Relaxed structures: Fm-3m RbI(110) on F-43m InSb(110)

3 cells of RbI(110) on 4 of InSb(110), with [1-1-2] along [1-10]; the film is strained by +3.0% and +3.0% in the plane and −2.3% along its normal. The learned potential PET-MAD placed the film on the substrate, for up to three pairs of terminations. DFT then relaxed up to 6 Å on each side of the interface, with the rest of the substrate held and the rest of the film rigid, and the same atoms of each slab alone.

The interface (21 I, 40 In, 21 Rb and 40 Sb atoms), relaxed in r2SCAN+rVV10:
122
Lattice="9.2313 0 0 0 13.055 0 0 0 53.76" pbc="T T F"
Sb 0 5.098 7.238
Sb 4.616 5.098 7.238
Sb 0 11.625 7.238
Sb 4.616 11.625 7.238
In 2.305 3.734 8.055
In 6.92 3.734 8.055
In 2.305 10.262 8.055
In 6.92 10.262 8.055
In 0.006 6.472 9.739
In 4.622 6.472 9.739
In 0.006 13 9.739
In 4.622 13 9.739
Sb 2.314 1.583 9.833
Sb 6.93 1.583 9.833
Sb 2.314 8.11 9.833
Sb 6.93 8.11 9.833
In 2.308 3.264 12.107
In 6.923 3.264 12.107
Sb 0 4.896 12.107
Sb 4.616 4.896 12.107
In 2.308 9.791 12.107
In 6.923 9.791 12.107
Sb 0 11.423 12.107
Sb 4.616 11.423 12.107
In 0 0 14.415
In 4.616 0 14.415
Sb 2.308 1.632 14.415
Sb 6.923 1.632 14.415
In 0 6.528 14.415
In 4.616 6.528 14.415
Sb 2.308 8.159 14.415
Sb 6.923 8.159 14.415
In 2.308 3.264 16.723
In 6.923 3.264 16.723
Sb 0 4.896 16.723
Sb 4.616 4.896 16.723
In 2.308 9.791 16.723
In 6.923 9.791 16.723
Sb 0 11.423 16.723
Sb 4.616 11.423 16.723
In 0 0 19.031
In 4.616 0 19.031
Sb 2.308 1.632 19.031
Sb 6.923 1.632 19.031
In 0 6.528 19.031
In 4.616 6.528 19.031
Sb 2.308 8.159 19.031
Sb 6.923 8.159 19.031
In 2.308 3.264 21.339
In 6.923 3.264 21.339
Sb 0 4.896 21.339
Sb 4.616 4.896 21.339
In 2.308 9.791 21.339
In 6.923 9.791 21.339
Sb 0 11.423 21.339
Sb 4.616 11.423 21.339
In 0 0 23.646
In 4.616 0 23.646
Sb 2.308 1.632 23.646
Sb 6.923 1.632 23.646
In 0 6.528 23.646
In 4.616 6.528 23.646
Sb 2.308 8.159 23.646
Sb 6.923 8.159 23.646
Sb 0.02 4.778 25.884
Sb 4.624 11.297 25.873
Sb 9.185 11.417 25.945
In 2.396 3.218 25.989
In 6.867 3.23 26.014
Sb 4.613 4.954 26.009
In 2.242 9.767 25.981
In 6.941 9.668 26.066
In 4.641 0.413 27.588
In 9.204 6.931 27.637
In 0.043 0.503 27.763
In 4.494 6.856 28.136
Sb 6.896 1.803 28.475
Sb 2.402 1.857 28.48
Sb 6.918 8.273 28.536
Sb 2.191 8.445 28.454
I 3.968 5.819 30.921
Rb 9.18 9.012 31.424
Rb 6.86 3.927 31.514
I 6.287 11.076 31.503
Rb 3.378 13.006 31.591
I 0.405 1.844 31.765
Rb 4.968 8.515 33.715
I 8.131 6.439 33.806
Rb 1.979 4.234 33.851
I 1.905 10.673 33.926
I 4.981 2.077 33.994
Rb 7.996 12.879 34.058
I 0.377 2.02 36.441
Rb 6.532 4.196 36.441
I 3.454 6.372 36.441
Rb 0.377 8.548 36.441
I 6.532 10.724 36.441
Rb 3.454 12.899 36.441
I 4.993 2.02 38.968
Rb 1.916 4.196 38.968
I 8.07 6.372 38.968
Rb 4.993 8.548 38.968
I 1.916 10.724 38.968
Rb 8.07 12.899 38.968
I 0.377 2.02 41.495
Rb 6.532 4.196 41.495
I 3.454 6.372 41.495
Rb 0.377 8.548 41.495
I 6.532 10.724 41.495
Rb 3.454 12.899 41.495
I 4.999 2.02 44.078
Rb 1.927 4.193 44.072
I 8.076 6.371 44.078
Rb 5.004 8.545 44.072
I 1.921 10.723 44.078
Rb 8.081 12.896 44.072
Rb 6.545 4.191 46.429
Rb 0.391 8.543 46.429
Rb 3.468 12.895 46.429
I 0.39 2.019 46.503
I 3.467 6.371 46.503
I 6.544 10.723 46.503

The strained slab of Fm-3m RbI(110) alone (21 I and 21 Rb atoms), relaxed in r2SCAN+rVV10:
42
Lattice="9.2313 0 0 0 13.055 0 0 0 28.8" pbc="T T F"
I 0.373 2.012 6.864
Rb 6.532 4.189 6.939
I 3.455 6.363 6.864
Rb 0.384 8.542 6.934
I 6.535 10.719 6.863
Rb 3.456 12.895 6.935
I 4.987 2.018 9.303
Rb 1.911 4.186 9.295
I 8.066 6.369 9.3
Rb 4.998 8.537 9.293
I 1.912 10.719 9.3
Rb 8.07 12.89 9.302
I 0.366 2.018 11.875
Rb 6.52 4.194 11.875
I 3.443 6.37 11.875
Rb 0.366 8.545 11.875
I 6.52 10.721 11.875
Rb 3.443 12.897 11.875
I 4.981 2.018 14.402
Rb 1.904 4.194 14.402
I 8.058 6.37 14.402
Rb 4.981 8.545 14.402
I 1.904 10.721 14.402
Rb 8.058 12.897 14.402
I 0.366 2.018 16.928
Rb 6.52 4.194 16.928
I 3.443 6.37 16.928
Rb 0.366 8.545 16.928
I 6.52 10.721 16.928
Rb 3.443 12.897 16.928
I 4.987 2.017 19.512
Rb 1.915 4.191 19.506
I 8.064 6.369 19.512
Rb 4.992 8.542 19.506
I 1.91 10.721 19.512
Rb 8.069 12.894 19.506
I 0.378 2.017 21.937
Rb 6.533 4.189 21.862
I 3.455 6.369 21.937
Rb 0.379 8.541 21.862
I 6.533 10.721 21.937
Rb 3.456 12.893 21.862
